Relaxed surfaces of NaIrIn5 (P4/mmm)

Miller indices refer to the conventional cell with roughly a = 4.7 Å, c = 7.6 Å. A slab's termination, or an adsorbate's site, needn't be the most stable one. Unless it was free, the lattice is the bulk crystal's, which may come from another functional.

A (001) slab (10 In, 2 Ir and 2 Na atoms), relaxed in r2SCAN with the first 5 atoms held:
14
Lattice="4.65 0 0 0 4.65 0 0 0 27.4858" pbc="T T F"
Na 0 0 12.632
In 2.325 2.325 12.632
In 2.325 0 14.854
In 0 2.325 14.854
Ir 0 0 16.354
In 2.325 0 7.425
In 0 2.325 7.425
Ir 0 0 8.912
In 2.325 0 10.435
In 0 2.325 10.435
In 2.325 0 17.902
In 0 2.325 17.902
In 2.325 2.325 20.011
Na 0 0 20.511

A (001) slab (20 In, 4 Ir and 4 Na atoms), relaxed in r2SCAN:
28
Lattice="6.5762 0 0 0 6.5762 0 0 0 29.7082" pbc="T T F"
Na 0 0 7.252
In 3.288 0 7.718
In 1.597 1.703 9.608
In 4.979 1.703 9.608
In 1.597 4.873 9.608
In 4.979 4.873 9.608
Ir 0 0 11.237
Ir 3.288 3.288 11.187
In 1.65 1.648 12.639
In 4.926 1.648 12.639
In 1.65 4.928 12.639
In 4.926 4.928 12.639
Na 0 0 14.837
In 0 3.288 14.821
In 3.288 0 14.887
Na 3.288 3.288 14.871
In 1.638 1.64 17.069
In 4.938 1.64 17.069
In 1.638 4.936 17.069
In 4.938 4.936 17.069
Ir 0 0 18.522
Ir 3.288 3.288 18.471
In 1.691 1.585 20.1
In 4.885 1.585 20.1
In 1.691 4.991 20.1
In 4.885 4.991 20.1
In 0 3.288 21.99
Na 3.288 3.288 22.457

A (101) slab (40 In, 8 Ir and 8 Na atoms), relaxed in r2SCAN:
56
Lattice="8.7771 0 0 0 9.3001 0 0 0 30.5953" pbc="T T F"
Na 0.215 0 7.311
In 5.545 0 8.122
In 5.573 4.65 8.2
In 1.986 2.39 8.638
In 1.986 6.91 8.638
In 7.581 2.368 9.2
In 7.581 6.932 9.2
Ir 3.16 0 9.433
Ir 3.226 4.65 9.546
In 4.516 2.298 10.186
In 4.516 7.002 10.186
In 0.625 0 10.527
In 0.622 4.65 10.459
Na 6.359 0 11.343
Na 6.326 4.65 11.362
In 3.189 0 12.136
In 3.179 4.65 12.202
In 8.239 2.324 12.431
In 8.239 6.976 12.431
Ir 0.697 0 13.339
In 5.104 2.311 13.33
Ir 0.671 4.65 13.309
In 5.104 6.989 13.33
In 1.933 2.332 14.141
In 1.933 6.968 14.141
In 6.979 0 14.504
In 6.969 4.65 14.487
Na 3.835 0 15.278
Na 3.865 4.65 15.317
In 0.731 0 16.108
In 0.721 4.65 16.092
In 5.767 2.318 16.454
In 5.767 6.982 16.454
Ir 7.029 0 17.286
In 2.596 2.339 17.265
Ir 7.003 4.65 17.257
In 2.596 6.961 17.265
In 8.238 2.326 18.165
In 8.238 6.974 18.165
In 4.521 0 18.393
In 4.511 4.65 18.459
Na 1.374 0 19.233
Na 1.341 4.65 19.252
In 7.078 0 20.136
In 7.075 4.65 20.069
In 3.184 2.352 20.41
In 3.184 6.948 20.41
Ir 4.473 0 21.05
Ir 4.54 4.65 21.162
In 0.119 2.282 21.396
In 0.119 7.018 21.396
In 5.713 2.26 21.957
In 5.713 7.04 21.957
In 2.127 0 22.395
In 2.155 4.65 22.474
Na 7.485 4.65 23.284

A (100) slab (30 In, 6 Ir and 6 Na atoms), relaxed in r2SCAN:
42
Lattice="4.65 0 0 0 14.8882 0 0 0 28.7701" pbc="T T F"
In 2.325 7.444 7.412
In 0 5.23 7.508
In 0 9.659 7.508
Na 0 0 9.199
In 2.325 2.363 9.52
In 2.325 12.525 9.52
Ir 0 3.772 9.785
In 2.325 5.316 9.805
In 2.325 9.572 9.805
Ir 0 11.116 9.785
Na 0 7.444 9.871
In 2.325 0 11.815
In 0 2.178 11.991
In 0 12.71 11.991
In 0 5.196 12.099
In 0 9.692 12.099
In 2.325 7.444 12.223
Na 0 0 14.305
In 2.325 2.222 14.266
In 2.325 12.666 14.266
Ir 0 3.722 14.385
Ir 0 11.166 14.385
In 2.325 5.222 14.504
Na 0 7.444 14.465
In 2.325 9.666 14.504
In 2.325 0 16.547
In 0 2.248 16.671
In 0 12.64 16.671
In 0 5.266 16.779
In 0 9.622 16.779
In 2.325 7.444 16.955
Na 0 0 18.899
In 2.325 2.128 18.965
Ir 0 3.672 18.985
Ir 0 11.216 18.985
In 2.325 12.76 18.965
In 2.325 5.081 19.25
In 2.325 9.807 19.25
Na 0 7.444 19.571
In 0 2.214 21.262
In 0 12.674 21.262
In 2.325 0 21.358

A (102) slab (40 In, 8 Ir and 8 Na atoms), relaxed in r2SCAN:
56
Lattice="4.65 0 0 0 23.8249 0 0 0 26.4433" pbc="T T F"
In 2.325 22.415 7.294
In 2.325 1.528 7.936
In 2.325 13.475 7.94
Na 0 20.149 8.271
In 0 4.973 8.393
In 0 16.85 8.437
Na 0 8.28 8.489
Ir 0 14.245 9.023
Ir 0 2.406 9.086
In 0 11.513 9.175
In 0 23.415 9.169
In 2.325 3.453 10.161
In 2.325 6.603 10.196
In 2.325 15.345 10.207
In 2.325 18.513 10.153
In 2.325 9.771 10.424
In 2.325 21.724 10.468
In 0 1.456 11.573
In 0 13.376 11.568
Na 0 4.748 11.765
Ir 0 10.635 11.833
Na 0 16.675 11.778
In 0 19.852 11.926
Ir 0 22.568 11.896
In 0 7.91 11.968
In 2.325 11.421 13.004
In 2.325 23.32 13.059
In 2.325 2.858 13.22
In 2.325 14.727 13.223
In 2.325 6.164 13.439
In 2.325 18.09 13.384
In 0 9.676 14.475
Ir 0 18.843 14.547
In 0 21.558 14.518
Ir 0 6.951 14.611
Na 0 0.91 14.665
Na 0 12.837 14.678
In 0 4.21 14.875
In 0 16.13 14.87
In 2.325 7.815 16.02
In 2.325 19.687 15.976
In 2.325 2.241 16.236
In 2.325 10.982 16.247
In 2.325 14.132 16.282
In 2.325 22.898 16.291
In 0 6.073 17.268
In 0 17.996 17.274
Ir 0 3.341 17.42
Ir 0 15.18 17.357
In 0 0.735 18.006
Na 0 9.305 17.954
In 0 12.613 18.05
Na 0 21.262 18.172
In 2.325 4.111 18.503
In 2.325 16.057 18.508
In 2.325 18.996 19.149

A (112) slab (25 In, 5 Ir and 5 Na atoms), relaxed in r2SCAN:
35
Lattice="6.5762 0 0 0 9.9328 0 0 0 25.1554" pbc="T T F"
In 1.577 2.584 7.207
In 4.999 2.584 7.207
Na 0 5.588 7.151
In 3.288 5.638 7.499
In 1.65 8.429 7.822
In 4.926 8.429 7.822
Ir 3.288 0.679 7.923
In 1.619 0.642 9.985
In 4.957 0.642 9.985
Na 3.288 3.386 9.971
In 0 3.5 10.071
In 1.698 6.202 10.229
In 4.878 6.202 10.229
Ir 0 8.372 10.183
In 1.622 8.339 12.408
In 4.954 8.339 12.408
Na 0 1.225 12.578
In 3.288 1.225 12.578
Ir 3.288 6.191 12.578
In 1.622 4.044 12.748
In 4.954 4.044 12.748
In 1.698 6.181 14.926
In 4.878 6.181 14.926
Ir 0 4.011 14.972
In 0 8.883 15.084
In 1.619 1.808 15.171
In 4.957 1.808 15.171
Na 3.288 8.997 15.185
Ir 3.288 1.771 17.233
In 1.65 3.954 17.334
In 4.926 3.954 17.334
In 3.288 6.745 17.656
In 1.577 9.799 17.948
In 4.999 9.799 17.948
Na 0 6.795 18.004

A (113) slab (60 In, 12 Ir and 12 Na atoms), relaxed in r2SCAN with the first 32 atoms held:
84
Lattice="6.5762 0 0 0 24.7158 0 0 0 26.7039" pbc="T T F"
In 0 7.109 11.371
Na 3.288 7.109 11.371
Na 0 19.467 11.371
In 3.288 19.467 11.371
In 1.644 9.76 12.155
In 4.932 9.76 12.155
In 1.644 22.118 12.155
In 4.932 22.118 12.155
Ir 0 11.975 12.362
Ir 3.288 24.333 12.362
In 1.644 1.833 12.568
In 4.932 1.833 12.568
In 1.644 14.191 12.568
In 4.932 14.191 12.568
Na 0 4.484 13.352
In 3.288 4.484 13.352
In 0 16.842 13.352
Na 3.288 16.842 13.352
In 1.644 7.135 14.136
In 4.932 7.135 14.136
In 1.644 19.493 14.136
In 4.932 19.493 14.136
Ir 3.288 9.351 14.342
Ir 0 21.709 14.342
In 1.644 11.566 14.549
In 4.932 11.566 14.549
In 1.644 23.924 14.549
In 4.932 23.924 14.549
In 0 1.86 15.333
Na 3.288 1.86 15.333
Na 0 14.217 15.333
In 3.288 14.217 15.333
Na 0 0.014 7.144
In 3.288 0.501 7.333
In 1.567 2.844 8.148
In 5.009 2.844 8.148
In 1.624 15.182 8.297
In 4.952 15.182 8.297
In 1.603 6.921 8.378
In 4.973 6.921 8.378
In 1.667 19.313 8.428
In 4.909 19.313 8.428
Ir 3.288 4.885 8.662
Ir 0 17.244 8.713
Na 0 9.756 8.936
Na 3.288 22.149 8.946
In 3.288 9.724 9.378
In 0 22.069 9.402
In 1.659 0.078 10.087
In 4.917 0.078 10.087
In 1.654 12.341 10.105
In 4.923 12.341 10.105
Ir 3.288 14.575 10.351
Ir 0 2.297 10.476
In 1.629 4.482 10.686
In 4.947 4.482 10.686
In 1.68 16.858 10.76
In 4.896 16.858 10.76
In 1.608 4.468 15.944
In 4.968 4.468 15.944
In 1.659 16.844 16.018
In 4.917 16.844 16.018
Ir 3.288 19.03 16.228
Ir 0 6.751 16.353
In 1.634 8.985 16.599
In 4.942 8.985 16.599
In 1.629 21.249 16.617
In 4.947 21.249 16.617
In 0 11.602 17.326
In 3.288 23.973 17.302
Na 3.288 11.57 17.768
Na 0 23.893 17.758
Ir 3.288 4.082 17.991
Ir 0 16.441 18.042
In 1.621 2.013 18.276
In 4.955 2.013 18.276
In 1.685 14.406 18.326
In 4.891 14.406 18.326
In 1.664 6.144 18.406
In 4.912 6.144 18.406
In 1.721 18.482 18.556
In 4.855 18.482 18.556
In 0 20.825 19.371
Na 3.288 21.312 19.56

A (001) slab (40 In, 8 Ir and 8 Na atoms), relaxed in r2SCAN with the first 20 atoms held:
56
Lattice="9.3001 0 0 0 9.3001 0 0 0 27.4858" pbc="T T F"
Na 0 0 12.632
Na 4.65 0 12.632
In 2.325 2.325 12.632
In 6.975 2.325 12.632
Na 0 4.65 12.632
Na 4.65 4.65 12.632
In 2.325 6.975 12.632
In 6.975 6.975 12.632
In 2.325 0 14.854
In 6.975 0 14.854
In 0 2.325 14.854
In 4.65 2.325 14.854
In 2.325 4.65 14.854
In 6.975 4.65 14.854
In 0 6.975 14.854
In 4.65 6.975 14.854
Ir 0 0 16.354
Ir 4.65 0 16.354
Ir 0 4.65 16.354
Ir 4.65 4.65 16.354
In 6.975 0.781 7.568
In 0.782 2.325 7.568
In 3.868 2.325 7.568
In 6.975 3.869 7.568
In 2.325 5.432 7.567
In 5.432 6.975 7.568
In 8.518 6.975 7.568
In 2.325 8.518 7.567
Ir 0 0 8.878
Ir 4.65 0 8.878
Ir 0 4.65 8.878
Ir 4.65 4.65 8.878
In 2.325 0.284 10.386
In 4.933 2.325 10.387
In 9.017 2.325 10.387
In 2.325 4.366 10.386
In 6.975 4.934 10.387
In 0.284 6.975 10.386
In 4.366 6.975 10.386
In 6.975 9.016 10.387
In 6.975 0.006 17.901
In 0.008 2.325 17.901
In 4.642 2.325 17.901
In 6.975 4.644 17.901
In 2.325 4.656 17.901
In 4.658 6.975 17.901
In 9.292 6.975 17.901
In 2.325 9.294 17.901
In 2.325 2.325 20.003
In 6.975 2.325 20
In 2.325 6.975 19.999
In 6.975 6.975 20.003
Na 0 0 20.503
Na 4.65 0 20.503
Na 0 4.65 20.503
Na 4.65 4.65 20.503
